Relaxed structures from a DFT study of these cases:
- a single Rh adatom on bare MgO(100)
- a 2-atom Rh cluster on bare MgO(100)
- a 3-atom Rh cluster on bare MgO(100)
- a 4-atom Rh cluster on bare MgO(100)
- a 5-atom Rh cluster on bare MgO(100)
- a 6-atom Rh cluster on bare MgO(100)

They can include metastable forms and reference structures, such as a clean host or a free molecule. Learned potentials proposed many of the starting structures, and made any amorphous part.

A slab (Mg48O48Rh5, net moment 3 μB), relaxed in r2SCAN+rVV10 with the first 32 atoms held:
101
Lattice="11.8655 0 0 0 11.8655 0 0 0 22.7" pbc="T T F"
O 1.465 1.476 2
O 4.431 1.476 2
O 7.398 1.476 2
O 10.364 1.476 2
Mg 2.948 2.96 2.04
Mg 5.915 2.96 2.04
Mg 8.881 2.96 2.04
Mg 11.847 2.96 2.04
O 1.465 4.443 2
O 4.431 4.443 2
O 7.398 4.443 2
O 10.364 4.443 2
Mg 2.948 5.926 2.04
Mg 5.915 5.926 2.04
Mg 8.881 5.926 2.04
Mg 11.847 5.926 2.04
O 1.465 7.409 2
O 4.431 7.409 2
O 7.398 7.409 2
O 10.364 7.409 2
Mg 2.948 8.892 2.04
Mg 5.915 8.892 2.04
Mg 8.881 8.892 2.04
Mg 11.847 8.892 2.04
O 1.465 10.376 2
O 4.431 10.376 2
O 7.398 10.376 2
O 10.364 10.376 2
Mg 2.948 11.859 2.04
Mg 5.915 11.859 2.04
Mg 8.881 11.859 2.04
Mg 11.847 11.859 2.04
Mg 1.469 1.469 4.121
Mg 4.434 1.471 4.116
Mg 7.395 1.47 4.116
Mg 10.36 1.469 4.122
O 2.947 2.961 4.122
O 5.915 2.957 4.115
O 8.882 2.961 4.122
O 11.847 2.971 4.136
Mg 1.474 4.435 4.105
Mg 4.436 4.438 4.119
Mg 7.393 4.438 4.119
Mg 10.355 4.435 4.106
O 2.942 5.922 4.13
O 5.915 5.925 4.117
O 8.887 5.922 4.13
Mg 1.47 7.428 4.117
Mg 4.435 7.416 4.12
Mg 7.395 7.416 4.121
Mg 10.359 7.428 4.117
O 2.951 8.891 4.122
O 5.915 8.895 4.115
O 8.878 8.891 4.122
O 11.847 8.882 4.142
Mg 1.462 10.373 4.128
Mg 4.432 10.378 4.118
Mg 7.397 10.378 4.118
Mg 10.367 10.373 4.129
O 2.953 11.862 4.113
O 5.915 11.859 4.115
O 8.876 11.862 4.113
O 11.847 11.864 4.115
O 11.847 5.923 4.151
O 1.472 1.469 6.23
O 4.439 1.47 6.233
O 7.39 1.47 6.233
O 10.357 1.469 6.23
Mg 2.986 2.919 6.22
Mg 8.843 2.919 6.22
Mg 11.847 2.883 6.237
Mg 5.914 2.954 6.205
O 1.508 4.401 6.228
O 4.444 4.434 6.228
O 7.385 4.434 6.229
O 10.321 4.401 6.228
Mg 3.03 5.928 6.218
Mg 5.915 5.927 6.208
Mg 8.799 5.928 6.218
Mg 11.848 5.951 6.2
O 1.521 7.42 6.224
O 4.447 7.415 6.229
O 7.382 7.415 6.229
O 10.308 7.42 6.224
Mg 2.977 8.929 6.232
Mg 5.915 8.897 6.207
Mg 8.852 8.929 6.232
O 1.484 10.401 6.209
O 4.44 10.381 6.233
O 7.389 10.381 6.233
O 10.345 10.401 6.209
Mg 2.951 11.856 6.204
Mg 5.915 11.856 6.205
Mg 8.878 11.856 6.204
Mg 11.847 11.855 6.211
Mg 11.847 8.988 6.362
Rh 1.23 4.725 8.293
Rh 10.601 4.724 8.292
Rh 1.265 7.143 8.39
Rh 10.566 7.142 8.39
Rh 11.848 8.94 9.257

A slab (Mg48O48Rh5, net moment 5 μB), relaxed in r2SCAN+rVV10 with the first 32 atoms held:
101
Lattice="11.8655 0 0 0 11.8655 0 0 0 22.7" pbc="T T F"
O 1.465 1.476 2
O 4.431 1.476 2
O 7.398 1.476 2
O 10.364 1.476 2
Mg 2.948 2.96 2.04
Mg 5.915 2.96 2.04
Mg 8.881 2.96 2.04
Mg 11.847 2.96 2.04
O 1.465 4.443 2
O 4.431 4.443 2
O 7.398 4.443 2
O 10.364 4.443 2
Mg 2.948 5.926 2.04
Mg 5.915 5.926 2.04
Mg 8.881 5.926 2.04
Mg 11.847 5.926 2.04
O 1.465 7.409 2
O 4.431 7.409 2
O 7.398 7.409 2
O 10.364 7.409 2
Mg 2.948 8.892 2.04
Mg 5.915 8.892 2.04
Mg 8.881 8.892 2.04
Mg 11.847 8.892 2.04
O 1.465 10.376 2
O 4.431 10.376 2
O 7.398 10.376 2
O 10.364 10.376 2
Mg 2.948 11.859 2.04
Mg 5.915 11.859 2.04
Mg 8.881 11.859 2.04
Mg 11.847 11.859 2.04
O 5.915 0 4.134
Mg 1.462 1.475 4.122
Mg 4.421 1.466 4.114
Mg 7.408 1.466 4.114
Mg 10.367 1.475 4.122
O 2.955 2.96 4.134
O 8.874 2.96 4.134
O 11.847 2.96 4.117
Mg 1.462 4.444 4.122
Mg 10.367 4.444 4.122
Mg 4.421 4.453 4.114
Mg 7.408 4.453 4.114
O 2.945 5.929 4.117
O 5.915 5.919 4.134
O 8.884 5.929 4.117
O 11.847 5.928 4.116
Mg 1.462 7.412 4.115
Mg 4.43 7.412 4.122
Mg 7.399 7.412 4.122
Mg 10.367 7.412 4.115
O 2.946 8.892 4.116
O 5.915 8.892 4.117
O 8.883 8.892 4.116
O 11.847 8.892 4.114
Mg 1.462 10.373 4.115
Mg 4.43 10.373 4.122
Mg 7.399 10.373 4.122
Mg 10.367 10.373 4.115
O 2.945 11.856 4.117
O 8.884 11.856 4.117
O 11.847 11.856 4.116
O 5.915 2.96 4.153
O 4.382 1.427 6.219
O 7.447 1.427 6.22
O 1.453 1.469 6.23
O 10.376 1.469 6.23
Mg 2.888 2.959 6.247
Mg 5.914 2.96 6.205
Mg 8.941 2.96 6.248
Mg 11.847 2.959 6.209
O 1.453 4.45 6.23
O 4.382 4.492 6.22
O 7.447 4.492 6.22
O 10.376 4.45 6.23
Mg 11.847 5.928 6.205
Mg 2.915 5.959 6.208
Mg 5.915 5.986 6.248
Mg 8.914 5.959 6.208
O 1.458 7.416 6.232
O 4.424 7.421 6.23
O 7.405 7.421 6.23
O 10.37 7.416 6.232
Mg 2.946 8.892 6.205
Mg 5.915 8.892 6.209
Mg 8.883 8.892 6.205
Mg 11.847 8.892 6.202
O 1.458 10.369 6.232
O 4.424 10.364 6.23
O 7.405 10.364 6.23
O 10.37 10.369 6.232
Mg 2.915 11.826 6.208
Mg 5.914 11.799 6.247
Mg 8.914 11.826 6.208
Mg 11.847 11.857 6.205
Rh 4.714 1.759 8.402
Rh 7.113 1.76 8.401
Rh 4.715 4.159 8.402
Rh 7.114 4.16 8.402
Rh 5.914 2.959 10.294

A slab (Mg48O48Rh5, net moment 3 μB), relaxed in PBEsol with the first 32 atoms held:
101
Lattice="11.8655 0 0 0 11.8655 0 0 0 22.7" pbc="T T F"
O 1.465 1.476 2
O 4.431 1.476 2
O 7.398 1.476 2
O 10.364 1.476 2
Mg 2.948 2.96 2.04
Mg 5.915 2.96 2.04
Mg 8.881 2.96 2.04
Mg 11.847 2.96 2.04
O 1.465 4.443 2
O 4.431 4.443 2
O 7.398 4.443 2
O 10.364 4.443 2
Mg 2.948 5.926 2.04
Mg 5.915 5.926 2.04
Mg 8.881 5.926 2.04
Mg 11.847 5.926 2.04
O 1.465 7.409 2
O 4.431 7.409 2
O 7.398 7.409 2
O 10.364 7.409 2
Mg 2.948 8.892 2.04
Mg 5.915 8.892 2.04
Mg 8.881 8.892 2.04
Mg 11.847 8.892 2.04
O 1.465 10.376 2
O 4.431 10.376 2
O 7.398 10.376 2
O 10.364 10.376 2
Mg 2.948 11.859 2.04
Mg 5.915 11.859 2.04
Mg 8.881 11.859 2.04
Mg 11.847 11.859 2.04
Mg 1.47 1.472 4.134
Mg 4.437 1.473 4.129
Mg 7.396 1.476 4.131
Mg 10.357 1.473 4.135
O 2.946 2.962 4.139
O 5.912 2.955 4.126
O 8.882 2.957 4.136
O 11.851 2.97 4.147
Mg 1.474 4.432 4.115
Mg 4.439 4.439 4.138
Mg 7.402 4.447 4.146
Mg 10.341 4.436 4.127
O 5.91 5.926 4.128
Mg 1.474 7.42 4.115
Mg 4.439 7.413 4.138
Mg 7.402 7.405 4.146
Mg 10.341 7.416 4.127
O 2.946 8.89 4.138
O 5.912 8.897 4.126
O 8.882 8.895 4.136
O 11.851 8.883 4.147
Mg 1.469 10.38 4.134
Mg 4.437 10.379 4.129
Mg 7.396 10.376 4.131
Mg 10.357 10.379 4.135
O 2.952 11.859 4.127
O 5.914 11.859 4.127
O 8.877 11.859 4.126
O 11.848 11.859 4.128
O 2.934 5.926 4.154
O 8.894 5.926 4.157
O 11.852 5.926 4.165
Mg 5.917 2.954 6.228
O 7.372 4.422 6.239
Mg 5.919 5.926 6.239
Mg 11.813 5.926 6.207
O 7.372 7.43 6.239
Mg 5.917 8.898 6.228
Mg 2.954 11.859 6.228
Mg 5.918 11.859 6.229
Mg 8.875 11.859 6.229
Mg 11.845 11.859 6.231
O 1.475 1.461 6.255
O 4.44 1.466 6.262
O 7.39 1.466 6.262
O 10.355 1.456 6.251
Mg 2.992 2.917 6.255
Mg 8.843 2.926 6.267
Mg 11.842 2.866 6.257
O 1.52 4.398 6.266
O 4.443 4.434 6.259
O 10.35 4.381 6.251
Mg 3.034 5.926 6.27
O 4.443 7.418 6.259
O 1.521 7.454 6.265
O 10.349 7.47 6.251
Mg 2.992 8.935 6.255
Mg 8.843 8.926 6.267
Mg 11.842 8.985 6.258
O 1.474 10.391 6.254
O 4.44 10.385 6.262
O 7.39 10.385 6.262
O 10.355 10.396 6.251
Mg 8.773 5.926 6.421
Rh 1.132 4.687 8.27
Rh 1.131 7.163 8.27
Rh 10.615 4.648 8.37
Rh 10.615 7.205 8.372
Rh 8.885 5.926 9.339

A slab (Mg48O48Rh5, net moment 3 μB), relaxed in rev-vdW-DF2 with the first 32 atoms held:
101
Lattice="11.8655 0 0 0 11.8655 0 0 0 22.7" pbc="T T F"
O 1.465 1.476 2
O 4.431 1.476 2
O 7.398 1.476 2
O 10.364 1.476 2
Mg 2.948 2.96 2.04
Mg 5.915 2.96 2.04
Mg 8.881 2.96 2.04
Mg 11.847 2.96 2.04
O 1.465 4.443 2
O 4.431 4.443 2
O 7.398 4.443 2
O 10.364 4.443 2
Mg 2.948 5.926 2.04
Mg 5.915 5.926 2.04
Mg 8.881 5.926 2.04
Mg 11.847 5.926 2.04
O 1.465 7.409 2
O 4.431 7.409 2
O 7.398 7.409 2
O 10.364 7.409 2
Mg 2.948 8.892 2.04
Mg 5.915 8.892 2.04
Mg 8.881 8.892 2.04
Mg 11.847 8.892 2.04
O 1.465 10.376 2
O 4.431 10.376 2
O 7.398 10.376 2
O 10.364 10.376 2
Mg 2.948 11.859 2.04
Mg 5.915 11.859 2.04
Mg 8.881 11.859 2.04
Mg 11.847 11.859 2.04
Mg 4.437 1.474 4.146
Mg 7.396 1.476 4.147
O 5.912 2.955 4.143
Mg 1.473 4.434 4.131
Mg 10.343 4.439 4.145
O 5.91 5.926 4.145
Mg 1.473 7.418 4.131
Mg 10.343 7.414 4.145
O 5.912 8.897 4.143
Mg 4.437 10.378 4.146
Mg 7.396 10.376 4.147
O 2.951 11.859 4.146
O 5.914 11.859 4.145
O 8.878 11.859 4.144
O 11.848 11.859 4.146
Mg 1.469 1.472 4.15
Mg 10.357 1.473 4.151
O 2.945 2.962 4.155
O 8.883 2.957 4.152
O 11.851 2.969 4.164
Mg 4.439 4.439 4.153
Mg 7.403 4.448 4.162
O 2.935 5.926 4.169
O 8.893 5.926 4.169
O 11.852 5.926 4.184
Mg 4.439 7.413 4.153
Mg 7.403 7.404 4.162
O 2.945 8.889 4.155
O 8.883 8.895 4.152
O 11.851 8.883 4.164
Mg 1.469 10.38 4.15
Mg 10.357 10.379 4.151
O 1.473 1.465 6.285
O 4.439 1.468 6.292
O 7.391 1.468 6.291
O 10.356 1.46 6.282
Mg 2.989 2.92 6.289
Mg 8.845 2.929 6.297
Mg 11.841 2.876 6.287
Mg 5.918 2.955 6.266
O 1.512 4.407 6.299
O 4.441 4.435 6.287
O 7.376 4.424 6.268
O 10.351 4.392 6.284
Mg 3.029 5.926 6.299
Mg 5.92 5.926 6.273
Mg 11.815 5.926 6.252
O 1.512 7.445 6.299
O 4.441 7.417 6.287
O 7.376 7.428 6.268
O 10.351 7.46 6.284
Mg 2.99 8.932 6.289
Mg 5.918 8.896 6.266
Mg 8.845 8.923 6.297
Mg 11.841 8.976 6.287
O 1.473 10.387 6.285
O 4.439 10.384 6.292
O 7.391 10.384 6.291
O 10.356 10.392 6.282
Mg 2.954 11.859 6.266
Mg 5.918 11.859 6.266
Mg 8.875 11.859 6.266
Mg 11.845 11.859 6.268
Mg 8.786 5.926 6.45
Rh 1.154 4.673 8.351
Rh 1.155 7.176 8.351
Rh 10.608 4.635 8.462
Rh 10.609 7.217 8.463
Rh 8.853 5.927 9.422

A slab (Mg48O48Rh5, net moment 5 μB), relaxed in PBEsol with the first 32 atoms held:
101
Lattice="11.8655 0 0 0 11.8655 0 0 0 22.7" pbc="T T F"
O 1.465 1.476 2
O 4.431 1.476 2
O 7.398 1.476 2
O 10.364 1.476 2
Mg 2.948 2.96 2.04
Mg 5.915 2.96 2.04
Mg 8.881 2.96 2.04
Mg 11.847 2.96 2.04
O 1.465 4.443 2
O 4.431 4.443 2
O 7.398 4.443 2
O 10.364 4.443 2
Mg 2.948 5.926 2.04
Mg 5.915 5.926 2.04
Mg 8.881 5.926 2.04
Mg 11.847 5.926 2.04
O 1.465 7.409 2
O 4.431 7.409 2
O 7.398 7.409 2
O 10.364 7.409 2
Mg 2.948 8.892 2.04
Mg 5.915 8.892 2.04
Mg 8.881 8.892 2.04
Mg 11.847 8.892 2.04
O 1.465 10.376 2
O 4.431 10.376 2
O 7.398 10.376 2
O 10.364 10.376 2
Mg 2.948 11.859 2.04
Mg 5.915 11.859 2.04
Mg 8.881 11.859 2.04
Mg 11.847 11.859 2.04
O 5.915 0.002 4.149
Mg 1.462 1.475 4.137
Mg 4.42 1.465 4.126
Mg 7.409 1.465 4.126
Mg 10.367 1.475 4.138
O 2.957 2.96 4.149
O 8.872 2.96 4.149
O 11.847 2.96 4.13
Mg 1.462 4.444 4.138
Mg 10.367 4.444 4.138
Mg 4.42 4.454 4.126
Mg 7.409 4.454 4.127
O 2.945 5.929 4.131
O 5.915 5.918 4.149
O 8.884 5.929 4.131
O 11.847 5.929 4.128
Mg 1.462 7.412 4.129
Mg 4.43 7.412 4.138
Mg 7.399 7.412 4.138
Mg 10.367 7.412 4.129
O 2.945 8.892 4.128
O 5.915 8.892 4.13
O 8.884 8.892 4.128
O 11.847 8.892 4.127
Mg 1.462 10.372 4.129
Mg 4.43 10.373 4.137
Mg 7.399 10.373 4.138
Mg 10.367 10.372 4.129
O 2.945 11.856 4.131
O 8.884 11.856 4.131
O 11.847 11.856 4.128
O 5.915 2.96 4.17
O 4.376 1.421 6.247
O 7.453 1.421 6.247
Mg 5.915 2.96 6.226
Mg 11.847 2.959 6.233
O 4.376 4.498 6.247
O 7.453 4.498 6.247
Mg 11.847 5.929 6.229
Mg 2.912 5.962 6.238
Mg 8.917 5.962 6.239
Mg 2.945 8.892 6.229
Mg 5.915 8.892 6.233
Mg 8.884 8.892 6.229
Mg 11.847 8.892 6.227
Mg 2.912 11.823 6.238
Mg 8.917 11.823 6.238
Mg 11.847 11.855 6.229
O 1.45 1.468 6.259
O 10.379 1.468 6.259
Mg 2.884 2.959 6.282
Mg 8.945 2.96 6.283
O 1.45 4.451 6.259
O 10.379 4.451 6.259
Mg 5.915 5.99 6.283
O 1.457 7.417 6.262
O 4.423 7.424 6.259
O 7.406 7.424 6.259
O 10.372 7.417 6.262
O 1.457 10.368 6.262
O 4.423 10.361 6.259
O 7.406 10.361 6.259
O 10.372 10.368 6.262
Mg 5.915 11.795 6.282
Rh 4.718 1.763 8.394
Rh 7.112 1.762 8.394
Rh 4.717 4.157 8.394
Rh 7.112 4.157 8.394
Rh 5.915 2.96 10.269

A slab (Mg48O48Rh5, net moment 5 μB), relaxed in rev-vdW-DF2 with the first 32 atoms held:
101
Lattice="11.8655 0 0 0 11.8655 0 0 0 22.7" pbc="T T F"
O 1.465 1.476 2
O 4.431 1.476 2
O 7.398 1.476 2
O 10.364 1.476 2
Mg 2.948 2.96 2.04
Mg 5.915 2.96 2.04
Mg 8.881 2.96 2.04
Mg 11.847 2.96 2.04
O 1.465 4.443 2
O 4.431 4.443 2
O 7.398 4.443 2
O 10.364 4.443 2
Mg 2.948 5.926 2.04
Mg 5.915 5.926 2.04
Mg 8.881 5.926 2.04
Mg 11.847 5.926 2.04
O 1.465 7.409 2
O 4.431 7.409 2
O 7.398 7.409 2
O 10.364 7.409 2
Mg 2.948 8.892 2.04
Mg 5.915 8.892 2.04
Mg 8.881 8.892 2.04
Mg 11.847 8.892 2.04
O 1.465 10.376 2
O 4.431 10.376 2
O 7.398 10.376 2
O 10.364 10.376 2
Mg 2.948 11.859 2.04
Mg 5.915 11.859 2.04
Mg 8.881 11.859 2.04
Mg 11.847 11.859 2.04
Mg 4.421 1.467 4.142
Mg 7.408 1.467 4.143
O 11.847 2.96 4.147
Mg 4.421 4.453 4.143
Mg 7.408 4.453 4.143
O 2.946 5.928 4.148
O 8.883 5.928 4.148
O 11.847 5.928 4.146
Mg 1.462 7.412 4.145
Mg 10.367 7.412 4.146
O 2.946 8.892 4.146
O 5.915 8.892 4.147
O 8.883 8.892 4.146
O 11.847 8.892 4.144
Mg 1.462 10.373 4.145
Mg 10.367 10.373 4.145
O 2.946 11.857 4.148
O 8.883 11.857 4.148
O 11.847 11.856 4.146
O 5.915 0.001 4.164
Mg 1.463 1.475 4.153
Mg 10.367 1.475 4.154
O 2.956 2.96 4.164
O 5.915 2.96 4.188
O 8.873 2.96 4.164
Mg 1.463 4.444 4.154
Mg 10.367 4.444 4.154
O 5.915 5.918 4.164
Mg 4.43 7.412 4.154
Mg 7.399 7.412 4.154
Mg 4.43 10.373 4.153
Mg 7.399 10.373 4.154
O 4.384 1.429 6.28
O 7.445 1.429 6.28
O 1.453 1.469 6.288
O 10.376 1.469 6.288
Mg 2.89 2.959 6.313
Mg 5.915 2.959 6.267
Mg 8.939 2.959 6.313
Mg 11.847 2.959 6.27
O 1.453 4.45 6.288
O 4.384 4.49 6.28
O 7.445 4.49 6.28
O 10.376 4.45 6.288
Mg 11.847 5.929 6.267
Mg 2.915 5.959 6.272
Mg 5.915 5.984 6.313
Mg 8.914 5.959 6.273
O 1.458 7.416 6.292
O 4.424 7.421 6.288
O 7.405 7.421 6.288
O 10.371 7.416 6.292
Mg 2.945 8.892 6.267
Mg 5.915 8.892 6.27
Mg 8.884 8.892 6.267
Mg 11.847 8.892 6.264
O 1.458 10.369 6.292
O 4.424 10.364 6.288
O 7.405 10.364 6.288
O 10.371 10.368 6.292
Mg 2.915 11.826 6.272
Mg 5.915 11.801 6.313
Mg 8.914 11.826 6.272
Mg 11.847 11.856 6.267
Rh 4.706 1.751 8.478
Rh 7.123 1.751 8.478
Rh 4.706 4.168 8.478
Rh 7.123 4.168 8.478
Rh 5.915 2.959 10.373

A slab (Mg48O48Rh6, net moment 4 μB), relaxed in r2SCAN+rVV10 with the first 32 atoms held:
102
Lattice="11.8655 0 0 0 11.8655 0 0 0 22.7" pbc="T T F"
O 1.465 1.476 2
O 4.431 1.476 2
O 7.398 1.476 2
O 10.364 1.476 2
Mg 2.948 2.96 2.04
Mg 5.915 2.96 2.04
Mg 8.881 2.96 2.04
Mg 11.847 2.96 2.04
O 1.465 4.443 2
O 4.431 4.443 2
O 7.398 4.443 2
O 10.364 4.443 2
Mg 2.948 5.926 2.04
Mg 5.915 5.926 2.04
Mg 8.881 5.926 2.04
Mg 11.847 5.926 2.04
O 1.465 7.409 2
O 4.431 7.409 2
O 7.398 7.409 2
O 10.364 7.409 2
Mg 2.948 8.892 2.04
Mg 5.915 8.892 2.04
Mg 8.881 8.892 2.04
Mg 11.847 8.892 2.04
O 1.465 10.376 2
O 4.431 10.376 2
O 7.398 10.376 2
O 10.364 10.376 2
Mg 2.948 11.859 2.04
Mg 5.915 11.859 2.04
Mg 8.881 11.859 2.04
Mg 11.847 11.859 2.04
Mg 1.465 1.472 4.122
Mg 4.431 1.474 4.121
Mg 7.397 1.472 4.116
Mg 10.363 1.474 4.122
O 2.955 2.959 4.123
O 5.916 2.96 4.122
O 8.88 2.961 4.124
O 11.84 2.96 4.123
Mg 1.467 4.427 4.1
Mg 4.437 4.435 4.116
Mg 7.399 4.441 4.131
Mg 10.358 4.434 4.112
O 2.958 5.926 4.131
O 5.91 5.926 4.136
O 8.888 5.926 4.142
O 11.836 5.926 4.132
Mg 1.467 7.425 4.1
Mg 4.437 7.418 4.116
Mg 7.398 7.411 4.132
Mg 10.358 7.418 4.112
O 2.955 8.893 4.122
O 5.916 8.892 4.121
O 8.88 8.891 4.124
O 11.84 8.892 4.123
Mg 1.465 10.379 4.123
Mg 4.431 10.378 4.121
Mg 7.397 10.38 4.117
Mg 10.363 10.378 4.122
O 2.949 11.859 4.117
O 5.915 11.859 4.116
O 8.878 11.859 4.116
O 11.846 11.859 4.117
O 1.468 7.445 6.149
O 1.465 1.461 6.227
O 4.437 1.468 6.234
O 7.395 1.466 6.234
O 10.356 1.466 6.229
Mg 2.948 2.913 6.242
Mg 5.931 2.931 6.213
Mg 8.856 2.923 6.223
Mg 11.851 2.904 6.243
O 1.467 4.406 6.15
O 7.396 4.433 6.244
O 10.325 4.402 6.242
Mg 0.005 5.927 6.198
Mg 2.944 5.926 6.209
Mg 5.942 5.925 6.244
O 7.394 7.419 6.245
O 10.324 7.448 6.241
Mg 2.948 8.939 6.243
Mg 5.93 8.921 6.215
Mg 8.855 8.929 6.223
Mg 11.851 8.949 6.244
O 1.465 10.391 6.227
O 4.437 10.384 6.233
O 7.395 10.386 6.234
O 10.356 10.386 6.229
Mg 2.949 11.859 6.212
Mg 5.912 11.859 6.207
Mg 8.881 11.859 6.207
Mg 11.845 11.859 6.211
O 4.472 4.411 6.251
Mg 8.835 5.926 6.261
O 4.472 7.442 6.251
Rh 10.782 4.692 8.334
Rh 10.786 7.182 8.338
Rh 1.377 4.717 8.413
Rh 1.38 7.148 8.414
Rh 3.809 4.701 8.46
Rh 3.814 7.153 8.457

A slab (Mg48O48Rh6, net moment 6 μB), relaxed in r2SCAN+rVV10 with the first 32 atoms held:
102
Lattice="11.8655 0 0 0 11.8655 0 0 0 22.7" pbc="T T F"
O 1.465 1.476 2
O 4.431 1.476 2
O 7.398 1.476 2
O 10.364 1.476 2
Mg 2.948 2.96 2.04
Mg 5.915 2.96 2.04
Mg 8.881 2.96 2.04
Mg 11.847 2.96 2.04
O 1.465 4.443 2
O 4.431 4.443 2
O 7.398 4.443 2
O 10.364 4.443 2
Mg 2.948 5.926 2.04
Mg 5.915 5.926 2.04
Mg 8.881 5.926 2.04
Mg 11.847 5.926 2.04
O 1.465 7.409 2
O 4.431 7.409 2
O 7.398 7.409 2
O 10.364 7.409 2
Mg 2.948 8.892 2.04
Mg 5.915 8.892 2.04
Mg 8.881 8.892 2.04
Mg 11.847 8.892 2.04
O 1.465 10.376 2
O 4.431 10.376 2
O 7.398 10.376 2
O 10.364 10.376 2
Mg 2.948 11.859 2.04
Mg 5.915 11.859 2.04
Mg 8.881 11.859 2.04
Mg 11.847 11.859 2.04
Mg 1.472 1.465 4.111
Mg 4.433 1.475 4.124
Mg 7.397 1.475 4.124
Mg 10.357 1.465 4.111
O 2.938 2.96 4.137
O 5.915 2.96 4.119
O 8.891 2.96 4.137
O 11.847 2.959 4.144
Mg 4.433 4.444 4.124
Mg 7.397 4.444 4.124
Mg 1.472 4.454 4.111
Mg 10.357 4.454 4.111
O 2.95 5.927 4.118
O 5.915 5.928 4.117
O 8.879 5.927 4.118
O 11.847 5.923 4.126
Mg 1.468 7.413 4.119
Mg 4.434 7.412 4.115
Mg 7.394 7.412 4.116
Mg 10.361 7.413 4.119
O 2.952 8.892 4.114
O 5.915 8.892 4.114
O 8.877 8.892 4.114
O 11.847 8.892 4.114
Mg 1.468 10.372 4.119
Mg 4.434 10.373 4.115
Mg 7.395 10.373 4.116
Mg 10.361 10.371 4.119
O 2.95 11.857 4.118
O 5.915 11.857 4.117
O 8.879 11.857 4.118
O 11.847 11.861 4.126
O 1.488 1.422 6.215
O 10.341 1.422 6.215
O 4.439 1.469 6.23
O 7.39 1.469 6.23
Mg 5.915 2.959 6.208
Mg 11.848 2.959 6.197
O 1.488 4.497 6.215
O 4.439 4.45 6.23
O 7.39 4.45 6.23
O 10.341 4.497 6.215
Mg 5.914 5.928 6.204
Mg 2.977 5.961 6.212
Mg 8.852 5.961 6.212
Mg 11.847 5.998 6.234
O 1.472 7.425 6.224
O 4.437 7.415 6.231
O 7.392 7.416 6.231
O 10.357 7.425 6.224
Mg 2.95 8.892 6.202
Mg 5.915 8.893 6.201
Mg 8.879 8.892 6.202
Mg 11.847 8.893 6.204
O 1.472 10.36 6.224
O 4.437 10.369 6.231
O 7.392 10.369 6.231
O 10.357 10.36 6.224
Mg 2.977 11.824 6.212
Mg 8.853 11.824 6.212
Mg 11.847 11.786 6.234
Mg 5.914 11.857 6.204
Mg 3.003 2.96 6.253
Mg 8.826 2.96 6.253
Rh 1.202 1.73 8.378
Rh 10.627 1.73 8.378
Rh 1.202 4.189 8.378
Rh 10.627 4.189 8.378
Rh 1.144 2.96 10.463
Rh 10.686 2.96 10.463

A slab (Mg48O48Rh6, net moment 4 μB), relaxed in PBEsol with the first 32 atoms held:
102
Lattice="11.8655 0 0 0 11.8655 0 0 0 22.7" pbc="T T F"
O 1.465 1.476 2
O 4.431 1.476 2
O 7.398 1.476 2
O 10.364 1.476 2
Mg 2.948 2.96 2.04
Mg 5.915 2.96 2.04
Mg 8.881 2.96 2.04
Mg 11.847 2.96 2.04
O 1.465 4.443 2
O 4.431 4.443 2
O 7.398 4.443 2
O 10.364 4.443 2
Mg 2.948 5.926 2.04
Mg 5.915 5.926 2.04
Mg 8.881 5.926 2.04
Mg 11.847 5.926 2.04
O 1.465 7.409 2
O 4.431 7.409 2
O 7.398 7.409 2
O 10.364 7.409 2
Mg 2.948 8.892 2.04
Mg 5.915 8.892 2.04
Mg 8.881 8.892 2.04
Mg 11.847 8.892 2.04
O 1.465 10.376 2
O 4.431 10.376 2
O 7.398 10.376 2
O 10.364 10.376 2
Mg 2.948 11.859 2.04
Mg 5.915 11.859 2.04
Mg 8.881 11.859 2.04
Mg 11.847 11.859 2.04
Mg 1.465 1.471 4.135
Mg 4.432 1.473 4.137
Mg 7.398 1.474 4.135
Mg 10.364 1.473 4.137
O 2.963 2.959 4.132
O 5.914 2.966 4.145
O 8.881 2.965 4.144
O 11.833 2.959 4.131
Mg 1.465 4.417 4.096
Mg 4.437 4.432 4.127
Mg 10.358 4.432 4.125
O 2.968 5.926 4.14
O 11.829 5.926 4.137
Mg 1.465 7.434 4.097
Mg 4.437 7.42 4.126
Mg 10.358 7.42 4.125
O 2.963 8.893 4.132
O 5.914 8.886 4.145
O 8.881 8.887 4.144
O 11.834 8.893 4.131
Mg 1.465 10.382 4.135
Mg 4.432 10.379 4.137
Mg 7.398 10.379 4.135
Mg 10.364 10.379 4.137
O 2.95 11.859 4.125
O 5.918 11.859 4.128
O 8.877 11.859 4.128
O 11.845 11.859 4.124
Mg 7.398 4.441 4.158
O 5.902 5.926 4.169
O 8.892 5.926 4.167
Mg 7.398 7.411 4.158
O 1.464 4.394 6.12
O 1.464 7.458 6.121
O 1.465 1.451 6.245
Mg 0.039 5.926 6.203
Mg 2.89 5.925 6.206
O 1.466 10.401 6.246
Mg 2.951 11.859 6.233
Mg 5.912 11.859 6.233
Mg 8.885 11.859 6.233
Mg 11.844 11.859 6.233
O 4.438 1.464 6.254
O 7.397 1.463 6.268
O 10.358 1.463 6.253
Mg 2.933 2.898 6.278
Mg 5.936 2.919 6.264
Mg 8.86 2.917 6.266
Mg 11.863 2.896 6.28
O 4.476 4.403 6.332
O 7.399 4.431 6.277
O 10.318 4.403 6.319
Mg 5.955 5.926 6.303
Mg 8.838 5.926 6.301
O 4.476 7.449 6.332
O 7.399 7.421 6.277
O 10.317 7.449 6.318
Mg 5.936 8.933 6.263
Mg 8.86 8.935 6.266
Mg 2.933 8.954 6.278
Mg 11.862 8.956 6.28
O 4.438 10.388 6.254
O 7.397 10.389 6.268
O 10.358 10.389 6.253
Rh 10.944 4.697 8.337
Rh 10.943 7.154 8.336
Rh 3.811 4.705 8.361
Rh 3.811 7.147 8.36
Rh 1.441 4.709 8.467
Rh 1.441 7.142 8.463
